Relaxed structures from a DFT study of interstitial H in amorphous In-Ga oxide (In:Ga = 1:5)

They can include metastable forms and reference structures, such as a clean host or a free molecule. Learned potentials proposed many of the starting structures, and made any amorphous part.

A periodic cell (Ga60HIn12O108, charge -1), relaxed in r2SCAN:
181
Lattice="12.9607 0 0 0 12.9607 0 0 0 12.9607" pbc="T T T"
O 4.911 11.9 0.098
O 12.85 2.325 0.239
O 3.253 5.008 0.239
Ga 5.428 0.979 0.301
Ga 11.93 3.961 0.46
O 10.556 9.914 0.538
Ga 8.543 0.058 0.841
Ga 4.509 6.305 0.764
O 7.746 10.637 0.802
O 10.821 6.828 0.902
Ga 3.089 12.29 0.916
O 5.188 2.911 0.969
O 0.548 5.002 1.024
O 7.831 7.298 1.124
O 3.389 7.7 1.122
O 5.365 9.472 1.119
Ga 11.464 11.834 1.097
Ga 9.343 3.176 1.295
O 7.807 4.165 1.332
O 1 8.047 1.414
In 12.016 8.627 1.44
O 2.369 2.706 1.481
Ga 6.11 11.212 1.506
O 2.585 10.603 1.714
O 6.891 0.001 1.804
O 4.284 0.574 1.761
Ga 0.536 1.526 1.801
O 8.81 1.589 1.917
O 1.619 12.959 1.924
O 10.746 4.205 1.992
O 5.733 5.726 2.038
O 9.812 12.075 1.984
O 12.523 10.634 2.068
O 12.004 0.446 2.221
Ga 6.142 3.917 2.262
Ga 1.564 4.182 2.285
Ga 4.047 9.593 2.346
In 9.093 10.011 2.3
Ga 3.726 2.138 2.551
Ga 10.491 6.138 2.584
Ga 2.104 7.342 2.74
Ga 1.095 11.347 2.715
Ga 7.209 7.123 2.89
O 2.605 5.515 3.019
O 4.998 11.146 3.041
O 0.427 2.933 3.101
O 11.079 7.974 3.178
O 7.4 9.004 3.237
Ga 7.502 1.072 3.285
O 4.493 3.553 3.533
O 8.806 6.167 3.566
O 3.415 8.458 3.585
O 6.89 2.823 3.653
In 10.752 0.038 3.793
O 11.817 5.608 3.818
H 9.916 10.031 3.788
O 3.387 1.129 4.128
O 0.971 7.425 4.202
Ga 4.574 12.559 4.178
In 11.798 3.591 4.271
O 5.91 7.106 4.295
O 8.872 0.641 4.398
Ga 3.683 5 4.493
O 0.839 11.333 4.53
Ga 12.05 7.312 4.609
O 6.231 0.32 4.678
O 9.831 3.794 4.998
Ga 7.161 9.428 5.003
O 11.401 1.561 5.188
Ga 4.242 8.16 5.222
Ga 6.013 3.057 5.288
Ga 9.468 5.559 5.261
O 10.962 11.485 5.259
Ga 3.113 2.153 5.644
O 2.531 3.899 5.565
O 5.381 4.808 5.638
O 3.435 6.478 5.646
Ga 12.463 10.459 5.585
O 7.933 10.963 5.628
O 3.75 11.752 5.56
O 5.455 9.467 5.706
Ga 6.686 6.563 5.833
Ga 1.547 7.737 5.942
O 12.596 8.659 5.912
In 9.239 1.959 5.97
O 10.721 6.726 5.953
O 7.922 8.011 5.958
O 12.785 3.693 6.197
Ga 7.031 12.495 6.197
O 2.85 8.933 6.344
In 1.88 12.162 6.264
O 4.796 2.182 6.436
O 8.016 5.47 6.467
O 7.372 2.747 6.574
Ga 9.611 11.478 6.576
O 2.035 1.219 6.735
O 0.68 6.357 6.831
Ga 12.047 2.166 6.857
O 8.613 0.086 6.987
Ga 1.312 4.6 6.957
O 0.287 11.08 7.139
Ga 4.453 5.546 7.207
In 4.35 10.512 7.213
O 5.574 7.012 7.258
O 9.835 9.699 7.293
O 10.397 2.427 7.644
Ga 8.707 8.315 7.558
O 5.841 12.121 7.592
Ga 7.495 4.199 7.701
In 11.77 7.066 7.718
O 12.864 0.995 7.971
O 2.938 5.103 8.072
O 2.682 11.406 8.134
O 10.813 11.803 8.094
Ga 5.027 2.55 8.259
O 5.712 4.301 8.31
Ga 1.586 1.718 8.525
O 0.994 3.571 8.602
O 9.678 7.133 8.597
Ga 1.229 10.367 8.588
O 7.424 9.033 8.715
O 12.167 8.886 8.797
Ga 10.84 10.113 8.804
Ga 5.909 7.882 8.897
O 4.696 9.337 8.914
O 3.364 2.394 8.992
O 8.804 4.302 8.994
Ga 12.132 12.673 9
O 1.786 8.754 9.3
Ga 6.09 12.7 9.32
O 6.118 1.61 9.421
Ga 9.982 2.827 9.37
O 12.483 6.126 9.461
Ga 2.762 4.099 9.631
Ga 8.738 6.041 9.733
O 6.954 6.449 9.696
O 4.462 6.928 9.834
O 0.177 11.331 9.872
Ga 3.453 8.468 10.006
O 7.68 11.945 9.977
O 1.537 0.832 10.115
Ga 12.763 4.417 10.125
O 10.94 0.442 10.173
O 8.712 1.784 10.217
O 11.566 3.046 10.223
Ga 7.801 10.027 10.254
O 9.85 10.474 10.347
O 4.557 12.268 10.325
In 0.198 7.981 10.482
Ga 9.18 12.905 10.544
Ga 5.546 5.528 10.628
O 4.214 4.225 10.834
Ga 3.111 0.449 10.873
Ga 7.102 2.381 10.937
O 1.492 4.304 10.998
O 6.19 9.884 11.228
O 6.818 4.15 11.335
O 9.22 5.821 11.488
O 11.314 8.017 11.463
O 8.438 8.682 11.489
Ga 4.651 10.812 11.538
O 3.444 9.389 11.644
O 1.691 7.119 11.734
Ga 0.69 11.4 11.693
Ga 10.104 9.351 11.823
O 12.145 5.12 11.916
In 11.436 1.381 11.956
O 3.967 1.6 12.065
Ga 10.841 6.374 12.108
O 0.671 9.607 12.108
O 2.385 12.129 12.121
O 6.944 1.138 12.283
O 5.75 6.534 12.314
O 9.602 12.94 12.347
Ga 3.943 3.402 12.543
Ga 1.514 5.448 12.461
O 12.348 12.387 12.539
O 10.311 3.017 12.71
In 7.604 5.569 12.829
Ga 2.102 8.596 12.888
In 6.877 8.732 12.886

A periodic cell (Ga60HIn12O108, charge -1), relaxed in HSE06:
181
Lattice="12.9607 0 0 0 12.9607 0 0 0 12.9607" pbc="T T T"
O 4.903 11.911 0.105
O 12.811 2.313 0.24
O 3.26 4.972 0.216
Ga 5.415 1.002 0.29
Ga 11.905 3.956 0.423
O 10.582 9.943 0.537
Ga 8.543 0.112 0.843
Ga 4.496 6.284 0.769
O 7.726 10.63 0.831
O 5.191 2.919 0.922
O 10.814 6.901 0.902
Ga 3.078 12.305 0.929
O 0.541 4.988 0.977
O 7.783 7.287 1.126
O 3.365 7.667 1.101
O 5.345 9.492 1.135
Ga 11.462 11.831 1.111
Ga 9.319 3.206 1.272
O 7.774 4.17 1.325
O 0.996 8.08 1.426
O 2.303 2.681 1.536
In 12.016 8.655 1.483
Ga 6.099 11.24 1.507
O 4.274 0.597 1.739
O 6.9 0.014 1.81
Ga 0.52 1.539 1.805
O 2.592 10.64 1.758
O 1.613 0.016 1.936
O 8.8 1.626 1.92
O 10.707 4.277 1.905
O 5.697 5.71 2.047
O 9.804 12.11 1.976
O 12.531 10.649 2.083
O 12.013 0.429 2.249
Ga 6.102 3.91 2.253
Ga 1.515 4.188 2.279
In 9.086 10.06 2.299
Ga 4.048 9.638 2.378
Ga 3.68 2.12 2.562
Ga 10.51 6.149 2.569
Ga 2.108 7.346 2.729
Ga 1.091 11.378 2.732
Ga 7.247 7.136 2.907
O 2.566 5.507 3.009
O 0.355 2.958 3.086
O 5.008 11.175 3.052
O 11.112 7.955 3.199
Ga 7.508 1.08 3.29
O 7.447 9.01 3.261
O 4.457 3.551 3.481
O 6.847 2.808 3.648
O 8.833 6.177 3.564
O 3.436 8.448 3.567
H 10.028 10.011 3.702
In 10.76 0.041 3.807
O 11.811 5.585 3.814
O 3.412 1.116 4.147
O 0.983 7.413 4.201
Ga 4.599 12.561 4.217
In 11.808 3.594 4.325
O 5.956 7.108 4.294
O 8.89 0.664 4.389
Ga 3.669 4.977 4.461
O 0.852 11.346 4.546
Ga 12.07 7.284 4.616
O 6.258 0.304 4.7
O 9.84 3.788 4.999
Ga 7.17 9.412 5.021
O 11.403 1.553 5.214
Ga 4.24 8.142 5.212
Ga 6.04 3.049 5.307
Ga 9.484 5.556 5.25
O 10.967 11.471 5.251
O 2.538 3.883 5.563
O 5.387 4.784 5.608
O 3.47 6.452 5.613
Ga 12.479 10.466 5.589
O 7.948 10.948 5.631
O 3.761 11.737 5.573
Ga 3.129 2.144 5.659
O 5.456 9.445 5.702
Ga 6.7 6.563 5.839
Ga 1.522 7.759 5.94
O 12.614 8.664 5.896
In 9.255 1.951 5.974
O 10.753 6.696 5.961
O 7.925 8.009 5.993
O 12.795 3.68 6.216
Ga 7.054 12.475 6.21
O 2.862 8.905 6.333
In 1.899 12.152 6.275
O 4.814 2.172 6.436
O 8.024 5.454 6.442
O 7.399 2.741 6.575
Ga 9.63 11.463 6.576
O 2.043 1.202 6.736
O 0.679 6.359 6.818
Ga 12.048 2.159 6.878
O 8.64 0.071 6.974
Ga 1.322 4.607 6.954
O 0.315 11.071 7.139
Ga 4.458 5.524 7.162
In 4.363 10.495 7.207
O 5.58 6.986 7.257
O 9.826 9.698 7.314
O 10.395 2.432 7.646
Ga 8.704 8.317 7.591
O 5.862 12.098 7.599
Ga 7.508 4.2 7.693
In 11.769 7.054 7.727
O 12.871 0.998 7.988
O 2.946 5.117 8.047
O 2.701 11.387 8.126
O 10.847 11.785 8.084
Ga 5.036 2.547 8.259
O 5.724 4.287 8.273
Ga 1.599 1.72 8.521
O 1.008 3.573 8.591
O 9.668 7.112 8.599
Ga 1.241 10.38 8.602
O 12.161 8.869 8.793
O 7.424 9.014 8.752
Ga 10.846 10.106 8.81
Ga 5.901 7.868 8.891
O 4.702 9.329 8.9
O 3.366 2.421 8.96
O 8.801 4.302 8.999
Ga 12.131 12.676 9.01
O 1.782 8.766 9.313
Ga 6.083 12.683 9.327
O 6.107 1.592 9.425
Ga 9.978 2.83 9.371
O 12.496 6.128 9.45
Ga 2.743 4.111 9.598
Ga 8.729 6.033 9.746
O 6.946 6.436 9.689
O 4.463 6.949 9.845
O 0.187 11.342 9.878
Ga 3.456 8.486 10.002
O 7.675 11.938 9.989
O 1.571 0.824 10.096
Ga 12.743 4.429 10.134
O 10.93 0.434 10.178
O 8.703 1.784 10.202
O 11.564 3.046 10.209
Ga 7.797 10.022 10.28
O 9.851 10.465 10.342
O 4.557 12.25 10.338
In 0.192 7.977 10.477
Ga 9.164 12.913 10.546
Ga 5.538 5.544 10.627
O 4.207 4.244 10.788
Ga 3.116 0.43 10.885
Ga 7.099 2.374 10.932
O 1.48 4.323 10.974
O 6.794 4.136 11.332
O 6.187 9.879 11.254
O 11.3 8.022 11.431
O 9.188 5.848 11.51
O 8.441 8.723 11.539
O 3.437 9.393 11.643
Ga 4.653 10.805 11.562
O 1.664 7.111 11.736
Ga 0.683 11.398 11.704
Ga 10.121 9.369 11.831
O 12.08 5.121 11.899
In 11.415 1.361 11.963
O 3.974 1.61 12.038
Ga 10.816 6.404 12.124
O 0.678 9.606 12.096
O 2.372 12.14 12.14
O 6.941 1.142 12.286
O 5.73 6.504 12.316
O 9.582 12.946 12.342
Ga 1.544 5.434 12.45
Ga 4.007 3.417 12.476
O 12.336 12.382 12.547
O 10.288 2.981 12.698
In 7.571 5.567 12.831
Ga 2.091 8.577 12.88
In 6.878 8.76 12.925

A periodic cell (Ga60HIn12O108, charge -1), relaxed in r2SCAN:
181
Lattice="12.9607 0 0 0 12.9607 0 0 0 12.9607" pbc="T T T"
O 0.249 2.321 0.209
O 3.351 5.105 0.241
O 4.871 11.78 0.164
Ga 5.47 0.919 0.31
Ga 12.116 3.856 0.417
O 10.52 9.834 0.491
Ga 4.587 6.378 0.788
O 10.801 6.744 0.945
Ga 3.042 12.315 0.893
O 5.431 2.868 0.986
Ga 9.518 2.91 1.044
O 0.658 4.97 1
O 7.755 10.679 0.956
Ga 11.355 11.904 0.951
Ga 8.524 12.569 1.018
O 8.157 4.179 1.111
O 7.917 7.461 1.155
O 3.42 7.733 1.182
In 12.064 8.644 1.343
O 1.008 7.995 1.389
O 5.483 9.387 1.421
O 2.766 2.86 1.494
Ga 6.057 11.216 1.614
O 6.809 0.028 1.69
O 4.206 0.56 1.687
O 2.585 10.619 1.73
Ga 0.404 1.444 1.838
O 8.818 1.429 1.761
O 1.535 0.002 1.893
O 10.855 3.972 1.927
O 5.935 5.709 1.905
O 12.518 10.7 1.872
O 11.784 0.508 2.121
Ga 6.506 3.962 2.056
Ga 1.72 4.153 2.245
O 9.827 11.749 2.229
In 9.27 9.683 2.287
Ga 10.341 5.762 2.413
Ga 4.018 9.642 2.464
Ga 3.93 2.052 2.728
Ga 1.049 11.335 2.66
Ga 2.081 7.338 2.774
Ga 7.287 7.159 2.902
O 0.501 2.927 3.032
Ga 7.44 1.309 3.108
O 2.629 5.541 3.07
O 10.934 8.503 3.138
O 4.99 11.203 3.176
O 7.723 9 3.429
O 8.818 6.094 3.487
O 7.177 3.184 3.57
O 4.47 3.528 3.75
O 11.683 5.725 3.67
O 3.321 8.502 3.67
In 10.622 0.031 3.795
O 5.681 1.221 3.863
O 0.806 7.438 4.126
O 3.102 1.069 4.161
In 11.865 3.641 4.231
O 5.991 7.161 4.224
O 8.678 0.666 4.307
Ga 4.6 12.691 4.267
Ga 11.819 7.452 4.46
O 0.828 11.33 4.479
Ga 3.663 5.03 4.581
Ga 5.887 2.974 5.049
O 9.909 3.785 4.97
O 11.36 1.516 5.138
Ga 7.091 9.349 5.13
O 10.877 11.347 5.133
Ga 9.422 5.517 5.23
Ga 4.012 8.268 5.391
Ga 12.46 10.472 5.534
H 6.137 12.943 5.497
Ga 2.998 2.171 5.645
O 2.45 3.937 5.602
O 5.358 4.845 5.685
O 3.381 6.524 5.704
O 3.853 11.851 5.692
Ga 6.586 6.471 5.801
O 5.359 9.448 5.802
O 7.921 10.836 5.805
In 9.166 1.939 5.898
O 10.651 6.742 5.87
Ga 1.332 7.756 5.89
O 12.474 8.664 5.85
O 7.837 7.917 6.038
O 12.748 3.653 6.176
In 1.915 12.16 6.231
O 4.69 2.202 6.417
O 7.272 2.678 6.419
O 7.979 5.395 6.415
O 2.577 8.996 6.381
Ga 7.097 12.37 6.519
Ga 9.645 11.354 6.562
O 1.97 1.218 6.799
Ga 11.977 2.123 6.824
O 0.616 6.329 6.834
O 8.763 0.026 6.971
Ga 1.284 4.591 6.982
O 0.322 11.066 7.078
Ga 4.458 5.504 7.286
O 5.551 6.985 7.289
O 9.867 9.557 7.269
In 4.449 10.648 7.38
O 10.325 2.393 7.607
Ga 7.426 4.083 7.598
Ga 8.665 8.251 7.599
In 11.702 7.012 7.671
O 12.776 0.984 8.006
O 10.864 11.663 8.034
O 6.017 11.959 7.986
O 2.947 5.019 8.134
Ga 4.97 2.476 8.221
O 2.679 11.442 8.164
O 5.683 4.231 8.316
Ga 1.263 10.323 8.521
Ga 1.486 1.721 8.57
O 0.965 3.563 8.587
O 9.655 7.03 8.579
O 12.203 8.802 8.757
O 7.419 9.02 8.761
Ga 10.851 9.993 8.775
O 8.724 4.185 8.948
Ga 5.907 7.848 8.916
O 4.67 9.282 8.946
Ga 12.077 12.588 8.976
O 3.34 2.255 9.113
O 1.8 8.753 9.331
O 6.197 1.665 9.352
Ga 9.975 2.755 9.362
O 12.453 6.117 9.447
Ga 6.174 12.775 9.641
Ga 2.864 4.037 9.717
Ga 8.701 5.914 9.688
O 6.946 6.425 9.719
O 0.218 11.305 9.828
O 4.453 6.879 9.869
O 11.643 3.019 10.091
Ga 12.817 4.429 10.065
Ga 3.446 8.412 10.051
O 10.949 0.383 10.22
O 7.802 11.983 10.171
O 1.339 1.01 10.295
Ga 7.808 10.056 10.273
O 9.882 10.312 10.303
O 8.77 1.828 10.414
O 4.498 12.36 10.389
In 0.213 7.94 10.457
Ga 5.541 5.506 10.687
Ga 9.228 0.033 10.859
Ga 3.035 0.576 10.907
Ga 7.063 2.463 10.915
O 4.26 4.162 10.95
O 1.522 4.306 10.986
O 6.168 9.983 11.249
O 6.876 4.228 11.366
O 9.282 5.8 11.438
O 8.369 8.679 11.528
Ga 4.572 10.86 11.531
In 12.094 1.434 11.622
O 11.383 7.958 11.555
O 1.743 7.119 11.709
O 3.472 9.354 11.682
Ga 0.717 11.338 11.657
Ga 10.081 9.236 11.786
O 12.186 5.05 11.902
O 6.774 1.022 12.005
O 3.926 1.609 12.143
Ga 10.895 6.294 12.123
O 0.678 9.565 12.116
O 2.393 12.109 12.075
O 5.807 6.67 12.322
Ga 1.627 5.452 12.445
O 12.448 12.42 12.483
O 10.666 2.75 12.621
O 9.692 12.575 12.594
Ga 3.91 3.343 12.828
In 7.682 5.726 12.799
Ga 2.135 8.579 12.899
In 6.796 8.806 12.894

A periodic cell (Ga60HIn12O108, charge -1), relaxed in HSE06:
181
Lattice="12.9607 0 0 0 12.9607 0 0 0 12.9607" pbc="T T T"
O 0.003 2.237 0.238
O 3.298 5.082 0.244
O 4.886 11.773 0.16
Ga 5.472 0.948 0.291
Ga 12.036 3.867 0.41
O 10.599 9.846 0.53
Ga 4.55 6.354 0.775
O 10.822 6.761 0.944
Ga 3.062 12.306 0.905
O 5.359 2.877 0.977
O 0.62 4.918 0.968
O 7.82 10.718 0.955
Ga 8.591 12.621 0.997
O 7.894 7.391 1.146
O 3.432 7.747 1.144
Ga 11.514 11.786 1.146
Ga 9.416 2.99 1.159
O 8.015 4.168 1.163
O 1.019 7.931 1.367
In 12.091 8.585 1.385
O 5.533 9.414 1.407
O 2.684 2.819 1.463
Ga 6.109 11.249 1.586
O 6.86 0.066 1.655
O 4.229 0.558 1.673
O 2.646 10.648 1.802
O 8.908 1.429 1.863
Ga 0.424 1.45 1.864
O 5.846 5.719 1.942
O 1.548 12.958 1.895
O 10.813 4.023 1.952
O 12.628 10.591 2.014
Ga 6.354 3.969 2.135
O 11.874 0.422 2.232
Ga 1.695 4.157 2.223
O 9.886 11.761 2.212
In 9.296 9.713 2.294
Ga 10.371 5.822 2.439
Ga 4.086 9.659 2.47
Ga 3.906 2.063 2.675
Ga 1.137 11.348 2.74
Ga 2.1 7.347 2.768
Ga 7.314 7.156 2.904
O 0.481 2.943 3.037
Ga 7.459 1.3 3.127
O 2.603 5.533 3.057
O 10.918 8.475 3.137
O 5.063 11.22 3.162
O 7.765 8.998 3.415
O 8.845 6.116 3.5
O 7.179 3.174 3.572
O 4.521 3.554 3.643
O 3.375 8.485 3.633
O 11.71 5.751 3.69
In 10.612 0.06 3.835
O 5.707 1.213 3.858
O 3.129 1.097 4.126
O 0.825 7.485 4.119
In 11.871 3.668 4.248
O 6.035 7.177 4.228
Ga 4.622 12.703 4.239
O 8.678 0.66 4.354
Ga 3.682 5.011 4.537
Ga 11.833 7.477 4.483
O 0.869 11.373 4.537
Ga 5.912 2.962 5.039
O 9.927 3.806 4.98
Ga 7.126 9.351 5.118
O 11.352 1.544 5.153
Ga 9.443 5.536 5.236
O 10.898 11.374 5.155
Ga 4.042 8.237 5.354
H 6.167 0.06 5.517
Ga 3.005 2.164 5.626
O 2.485 3.934 5.588
O 5.377 4.825 5.644
Ga 12.483 10.519 5.568
O 3.434 6.495 5.664
O 3.878 11.853 5.657
Ga 6.604 6.483 5.802
O 12.488 8.708 5.834
O 5.381 9.43 5.764
O 7.949 10.848 5.773
In 9.179 1.955 5.917
O 10.673 6.754 5.889
Ga 1.316 7.801 5.89
O 7.853 7.934 6.055
O 12.777 3.663 6.162
O 2.626 8.969 6.35
In 1.96 12.154 6.257
O 4.707 2.196 6.365
O 7.292 2.689 6.426
O 7.99 5.407 6.396
Ga 7.122 12.368 6.493
Ga 9.669 11.372 6.589
O 1.974 1.209 6.76
Ga 11.995 2.146 6.828
O 0.615 6.352 6.813
O 8.775 0.021 6.999
Ga 1.297 4.614 6.976
O 0.373 11.063 7.106
Ga 4.443 5.501 7.225
O 5.559 6.966 7.279
O 9.848 9.601 7.319
In 4.466 10.605 7.326
O 10.341 2.434 7.594
Ga 7.427 4.11 7.58
Ga 8.677 8.265 7.615
In 11.698 6.974 7.7
O 6.012 11.922 7.931
O 12.789 1.012 8.006
O 10.935 11.673 8.037
O 2.927 5.083 8.109
O 2.735 11.418 8.147
Ga 4.982 2.497 8.165
O 5.683 4.241 8.272
Ga 1.537 1.725 8.537
O 0.952 3.564 8.573
O 9.645 7.019 8.578
Ga 1.292 10.373 8.572
O 12.164 8.761 8.771
O 7.426 8.987 8.791
Ga 10.878 10.018 8.798
O 8.714 4.217 8.931
Ga 5.901 7.828 8.908
O 4.678 9.268 8.913
O 3.348 2.376 8.991
Ga 12.106 12.641 9.013
O 6.138 1.626 9.324
Ga 9.958 2.796 9.337
O 1.786 8.772 9.336
O 12.455 6.072 9.445
Ga 6.124 12.735 9.571
Ga 2.839 4.073 9.679
Ga 8.683 5.925 9.699
O 6.929 6.422 9.726
O 4.446 6.889 9.87
O 0.201 11.305 9.862
Ga 3.446 8.426 10.019
O 1.497 0.855 10.14
Ga 12.779 4.363 10.075
O 7.734 11.936 10.137
O 10.896 0.352 10.216
O 11.563 3.003 10.162
O 8.713 1.821 10.291
Ga 7.817 10.017 10.295
O 9.888 10.332 10.318
In 0.205 7.909 10.437
O 4.515 12.287 10.405
Ga 9.121 0.03 10.743
Ga 5.518 5.509 10.685
Ga 3.064 0.48 10.924
Ga 7.03 2.449 10.861
O 4.219 4.187 10.942
O 1.499 4.286 10.97
O 6.852 4.208 11.324
O 6.183 9.906 11.274
O 9.243 5.829 11.456
O 11.382 7.962 11.541
O 8.421 8.719 11.587
Ga 4.616 10.805 11.558
O 1.711 7.094 11.691
O 3.464 9.346 11.657
Ga 0.694 11.334 11.691
Ga 10.134 9.281 11.81
In 11.577 1.298 11.911
O 12.148 5.056 11.904
O 6.764 1.053 11.991
O 3.923 1.592 12.115
Ga 10.868 6.311 12.118
O 0.688 9.557 12.133
O 2.363 12.097 12.125
O 5.793 6.621 12.329
Ga 1.58 5.428 12.423
O 9.634 12.834 12.5
O 12.359 12.323 12.556
O 10.458 2.895 12.65
Ga 3.871 3.335 12.775
In 7.64 5.657 12.793
Ga 2.133 8.541 12.87
In 6.828 8.763 12.914

A periodic cell (Ga60HIn12O108, charge -1), relaxed in r2SCAN:
181
Lattice="12.9607 0 0 0 12.9607 0 0 0 12.9607" pbc="T T T"
O 12.915 2.236 0.244
O 3.21 5.076 0.211
O 4.9 11.774 0.164
Ga 5.44 0.983 0.288
Ga 11.996 3.882 0.431
O 10.631 9.909 0.48
O 7.776 10.924 0.709
O 5.249 2.895 0.93
Ga 4.497 6.257 0.859
O 10.884 6.732 0.868
Ga 3.131 12.19 0.937
Ga 8.529 12.721 0.919
O 0.551 4.947 1.014
O 7.817 7.156 1.006
O 3.497 7.793 1.138
Ga 11.459 11.704 1.12
Ga 9.425 3.017 1.303
O 7.923 4.079 1.264
O 2.544 2.795 1.371
O 1.027 7.922 1.415
In 12.047 8.565 1.391
O 5.688 9.37 1.43
O 2.517 10.432 1.566
O 4.234 0.595 1.671
Ga 6.153 11.21 1.683
O 6.8 0.089 1.812
Ga 0.482 1.38 1.81
O 8.918 1.411 1.926
O 1.619 12.86 1.932
O 10.856 4.04 2.025
Ga 6.262 3.901 2.127
O 12.536 10.534 2.103
O 11.923 0.371 2.196
Ga 1.611 4.144 2.236
O 5.495 5.539 2.197
Ga 4.046 9.466 2.232
In 9.004 9.811 2.151
O 9.839 11.788 2.164
Ga 10.723 5.982 2.534
Ga 3.718 2.076 2.58
Ga 1.125 11.229 2.711
Ga 2.073 7.334 2.82
Ga 8.007 7.482 2.825
O 4.658 11.22 2.911
O 2.585 5.516 3.02
O 0.563 2.809 3.07
O 11.153 7.938 3.161
Ga 7.495 1.082 3.26
O 9.069 6.072 3.49
O 7.251 10.605 3.485
O 6.876 2.825 3.552
O 3.388 8.478 3.609
O 12.059 5.54 3.749
O 4.368 3.375 3.77
In 10.712 12.948 3.814
O 6.56 7.675 4.037
H 7.535 11.404 3.956
O 3.285 1.027 4.113
In 11.897 3.515 4.226
Ga 4.511 12.511 4.218
O 0.977 7.476 4.283
O 8.812 0.572 4.418
Ga 3.701 5.054 4.458
O 0.814 11.306 4.528
Ga 12.066 7.256 4.602
O 6.205 0.232 4.682
O 9.911 3.732 4.94
Ga 7.022 9.463 5.056
O 11.428 1.498 5.171
Ga 5.953 3.159 5.155
Ga 9.532 5.479 5.236
O 10.833 11.355 5.21
O 5.482 5.008 5.432
Ga 3.95 8.377 5.353
Ga 3.114 2.223 5.545
O 2.544 3.995 5.59
O 3.521 6.566 5.633
Ga 6.73 6.695 5.643
Ga 12.412 10.463 5.589
O 3.724 11.731 5.636
O 5.329 9.476 5.802
In 9.239 1.954 5.946
O 10.805 6.606 5.92
O 12.499 8.656 5.942
O 7.979 8.13 5.979
O 7.829 10.921 5.965
Ga 1.343 7.842 6.064
O 12.821 3.66 6.161
O 8.021 5.526 6.316
In 1.84 12.21 6.264
Ga 7.007 12.567 6.284
O 4.794 2.272 6.357
O 7.363 2.81 6.414
O 2.623 9.043 6.463
O 2.055 1.279 6.688
Ga 9.573 11.478 6.652
Ga 12.058 2.156 6.844
O 0.641 6.365 6.895
O 8.62 0.153 7.019
Ga 1.329 4.626 6.954
Ga 4.495 5.63 7.149
O 0.271 11.083 7.125
O 5.696 7.035 7.202
O 9.898 9.701 7.338
In 4.369 10.671 7.352
O 10.404 2.428 7.616
Ga 7.488 4.251 7.55
Ga 8.686 8.401 7.604
O 5.804 12.258 7.678
In 11.699 7.055 7.755
O 12.892 0.992 7.957
O 2.988 5.162 8.058
O 10.832 11.836 8.097
Ga 5.026 2.59 8.176
O 5.713 4.345 8.163
O 2.634 11.501 8.182
Ga 1.622 1.749 8.493
O 1.008 3.601 8.57
O 9.636 7.129 8.564
Ga 1.221 10.395 8.588
O 12.179 8.879 8.811
O 7.411 9.076 8.769
Ga 10.888 10.149 8.834
O 3.382 2.444 8.946
O 8.772 4.303 8.88
Ga 5.916 7.893 8.872
O 4.676 9.336 8.905
Ga 12.13 12.721 9.029
Ga 9.97 2.842 9.339
O 1.791 8.8 9.331
O 6.136 1.688 9.357
Ga 6.102 12.785 9.42
O 12.442 6.128 9.489
Ga 2.827 4.146 9.623
Ga 8.705 6.008 9.679
O 6.938 6.484 9.75
O 4.467 6.95 9.826
O 0.147 11.335 9.885
Ga 3.451 8.478 10.031
O 7.679 11.969 10.04
O 1.537 0.868 10.09
Ga 12.792 4.394 10.071
O 10.919 0.433 10.214
O 8.714 1.827 10.244
O 11.56 3.059 10.173
Ga 7.795 10.051 10.32
O 9.845 10.439 10.348
O 4.554 12.288 10.352
In 0.211 7.982 10.485
Ga 9.139 0.007 10.647
Ga 5.509 5.558 10.674
Ga 3.077 0.46 10.902
Ga 7.06 2.413 10.899
O 4.228 4.223 10.879
O 1.518 4.324 10.958
O 6.145 9.835 11.228
O 6.852 4.188 11.274
O 9.282 5.766 11.403
O 11.323 7.981 11.469
Ga 4.647 10.832 11.548
O 8.406 8.712 11.565
O 1.703 7.148 11.742
O 3.462 9.384 11.675
Ga 0.692 11.371 11.708
Ga 10.108 9.313 11.802
O 12.21 5.068 11.903
In 11.454 1.298 12.007
O 3.956 1.612 12.042
O 6.857 1.081 12.129
Ga 10.891 6.308 12.051
O 0.65 9.585 12.143
O 2.378 12.114 12.122
Ga 1.48 5.465 12.43
O 5.736 6.514 12.375
O 9.626 12.937 12.436
O 12.357 12.332 12.588
O 10.378 2.981 12.702
Ga 3.823 3.371 12.663
In 7.687 5.476 12.748
In 6.716 8.543 12.801
Ga 2.112 8.627 12.931
